Relaxed surfaces of Rh8Zn5B4 (Cmmm)

Miller indices refer to the conventional cell with roughly a = 8.5 Å, b = 17.2 Å, c = 2.9 Å. A slab's termination, or an adsorbate's site, needn't be the most stable one. Unless it was free, the lattice is the bulk crystal's, which may come from another functional.

A (120) slab with CO added as an adsorbate (B36CORh72Zn45), relaxed in r2SCAN with the first 75 atoms held:
155
Lattice="8.5139 0 0 0 23.8936 0 0 0 22.7271" pbc="T T F"
Zn 1.419 2.087 6.099
Zn 4.257 2.087 6.099
Zn 7.095 2.087 6.099
Zn 1.419 21.549 6.052
Zn 4.257 21.549 6.052
Zn 7.095 21.549 6.052
Rh 0 23.781 6.19
Rh 2.838 23.781 6.19
Rh 5.676 23.781 6.19
B 1.419 5.865 6.441
B 4.257 5.865 6.441
B 7.095 5.865 6.441
Rh 0 4.387 6.749
Rh 2.838 4.387 6.749
Rh 5.676 4.387 6.749
Rh 0 7.287 6.822
Rh 2.838 7.287 6.822
Rh 5.676 7.287 6.822
Rh 0 19.329 6.92
Rh 2.838 19.329 6.92
Rh 5.676 19.329 6.92
Rh 0 10.475 6.964
Rh 2.838 10.475 6.964
Rh 5.676 10.475 6.964
Zn 1.419 12.739 7.157
Zn 4.257 12.739 7.157
Zn 7.095 12.739 7.157
Rh 0 14.932 7.446
Rh 2.838 14.932 7.446
Rh 5.676 14.932 7.446
B 1.419 9.024 7.453
B 4.257 9.024 7.453
B 7.095 9.024 7.453
Zn 1.419 17.207 7.469
Zn 4.257 17.207 7.469
Zn 7.095 17.207 7.469
B 1.419 3.643 8.249
B 4.257 3.643 8.249
B 7.095 3.643 8.249
Rh 0 21.705 8.25
Rh 2.838 21.705 8.25
Rh 5.676 21.705 8.25
Rh 0 2.073 8.334
Rh 2.838 2.073 8.334
Rh 5.676 2.073 8.334
B 1.419 20.104 8.275
B 4.257 20.104 8.275
B 7.095 20.104 8.275
Zn 1.419 23.821 8.262
Zn 4.257 23.821 8.262
Zn 7.095 23.821 8.262
Zn 1.419 6.549 8.907
Zn 4.257 6.549 8.907
Zn 7.095 6.549 8.907
B 1.419 14.852 8.992
B 4.257 14.852 8.992
B 7.095 14.852 8.992
Rh 0 8.82 9.103
Rh 2.838 8.82 9.103
Rh 5.676 8.82 9.103
Zn 1.419 11.004 9.138
Zn 4.257 11.004 9.138
Zn 7.095 11.004 9.138
Rh 0 13.34 9.719
Rh 2.838 13.34 9.719
Rh 5.676 13.34 9.719
Rh 0 4.416 9.755
Rh 2.838 4.416 9.755
Rh 5.676 4.416 9.755
Rh 0 16.363 9.755
Rh 2.838 16.363 9.755
Rh 5.676 16.363 9.755
Rh 0 19.386 9.792
Rh 2.838 19.386 9.792
Rh 5.676 19.386 9.792
Rh 0 0.048 10.444
Rh 2.838 0.046 10.443
Rh 5.676 0.046 10.443
Zn 1.419 21.767 10.389
Zn 4.257 21.768 10.389
Zn 7.095 21.767 10.389
Zn 1.419 2.303 10.561
Zn 4.257 2.301 10.559
Zn 7.095 2.303 10.561
B 1.419 17.864 10.554
B 4.257 17.864 10.554
B 7.095 17.864 10.554
B 1.418 5.199 11.228
B 4.257 5.203 11.222
B 7.096 5.199 11.228
Rh 0 6.759 11.191
Rh 2.834 6.752 11.194
Rh 5.68 6.752 11.194
B 1.417 12.59 11.212
B 4.257 12.585 11.207
B 7.097 12.59 11.212
Zn 1.404 8.876 11.29
Zn 4.257 8.877 11.253
Zn 7.109 8.876 11.29
Rh 0 11.002 11.267
Rh 2.834 11.013 11.265
Rh 5.679 11.013 11.265
Zn 1.419 15.397 11.721
Zn 4.257 15.397 11.72
Zn 7.095 15.397 11.721
B 1.42 0.011 12.022
B 4.257 0.01 12.021
B 7.094 0.011 12.022
Zn 1.418 19.919 12.011
Zn 4.257 19.92 12.011
Zn 7.096 19.919 12.011
Rh 0 17.764 12.128
Rh 2.838 17.766 12.126
Rh 5.676 17.766 12.126
Rh 0 1.621 12.699
Rh 2.838 1.623 12.694
Rh 5.676 1.623 12.694
Rh 0 22.368 12.706
Rh 2.838 22.369 12.705
Rh 5.676 22.369 12.705
Rh 0 4.473 12.758
Rh 2.837 4.474 12.764
Rh 5.677 4.474 12.764
Rh 0 13.137 12.886
Rh 2.837 13.136 12.89
Rh 5.677 13.136 12.89
B 1.419 3.039 13.138
B 4.257 3.039 13.131
B 7.095 3.039 13.138
Rh 2.859 8.826 13.323
Rh 5.655 8.826 13.323
Zn 1.433 6.657 13.451
Zn 4.257 6.654 13.46
Zn 7.081 6.657 13.451
Zn 1.431 10.96 13.508
Zn 4.257 10.968 13.521
Zn 7.083 10.96 13.508
Rh 0 8.818 13.553
B 1.419 14.303 13.86
B 4.257 14.306 13.854
B 7.095 14.303 13.86
Rh 0 15.703 13.935
Rh 2.838 15.705 13.933
Rh 5.676 15.705 13.933
B 1.419 21.359 13.901
B 4.257 21.359 13.9
B 7.095 21.359 13.901
Rh 0 19.97 14.154
Rh 2.838 19.97 14.153
Rh 5.676 19.97 14.153
Zn 1.42 17.813 14.493
Zn 4.257 17.813 14.492
Zn 7.094 17.813 14.493
C 0 8.769 15.385
O 0 8.735 16.534
